Relaxed structures: Fm-3m Cu(100) on Pnma SrCO3(101)

8 cells of Cu(100) on 1 of SrCO3(101), with [011] along [010]; the film is strained by +1.8% and +1.2% in the plane and −2.2% along its normal. The learned potential PET-MAD placed the film on the substrate, for up to three pairs of terminations. DFT then relaxed up to 6 Å on each side of the interface, with the rest of the substrate held and the rest of the film rigid, and the same atoms of each slab alone.

The strained slab of Fm-3m Cu(100) alone (Cu56), relaxed in r2SCAN+rVV10:
56
Lattice="5.1074 0 0 0 10.2787 0 0 0 24" pbc="T T F"
Cu 0.002 1.492 6.817
Cu 2.556 1.491 6.817
Cu 0.002 4.062 6.817
Cu 2.555 4.06 6.817
Cu 0.003 6.633 6.817
Cu 2.556 6.63 6.817
Cu 0.002 9.201 6.817
Cu 2.555 9.2 6.817
Cu 1.278 0.207 8.507
Cu 3.832 0.207 8.507
Cu 1.278 2.776 8.507
Cu 3.832 2.776 8.507
Cu 1.278 5.346 8.507
Cu 3.832 5.346 8.507
Cu 1.279 7.916 8.508
Cu 3.832 7.916 8.507
Cu 0.002 1.492 10.262
Cu 2.556 1.492 10.262
Cu 0.002 4.061 10.261
Cu 2.555 4.061 10.261
Cu 0.002 6.631 10.262
Cu 2.555 6.631 10.262
Cu 0.002 9.201 10.262
Cu 2.556 9.201 10.262
Cu 1.279 0.207 12.001
Cu 3.832 0.207 12.001
Cu 1.279 2.777 12.001
Cu 3.832 2.777 12.001
Cu 1.279 5.346 12.001
Cu 3.832 5.346 12.001
Cu 1.279 7.916 12.001
Cu 3.832 7.916 12.001
Cu 0.002 1.492 13.714
Cu 2.556 1.492 13.714
Cu 0.002 4.062 13.714
Cu 2.556 4.062 13.714
Cu 0.002 6.632 13.714
Cu 2.556 6.632 13.714
Cu 0.002 9.201 13.714
Cu 2.556 9.201 13.714
Cu 1.278 0.205 15.458
Cu 3.832 0.205 15.458
Cu 1.278 2.775 15.458
Cu 3.832 2.775 15.458
Cu 1.278 5.345 15.458
Cu 3.832 5.345 15.458
Cu 1.278 7.914 15.458
Cu 3.832 7.914 15.458
Cu 0.002 1.49 17.138
Cu 2.555 1.49 17.138
Cu 0.002 4.06 17.138
Cu 2.555 4.06 17.138
Cu 0.002 6.63 17.138
Cu 2.555 6.63 17.138
Cu 0.002 9.199 17.138
Cu 2.555 9.199 17.138
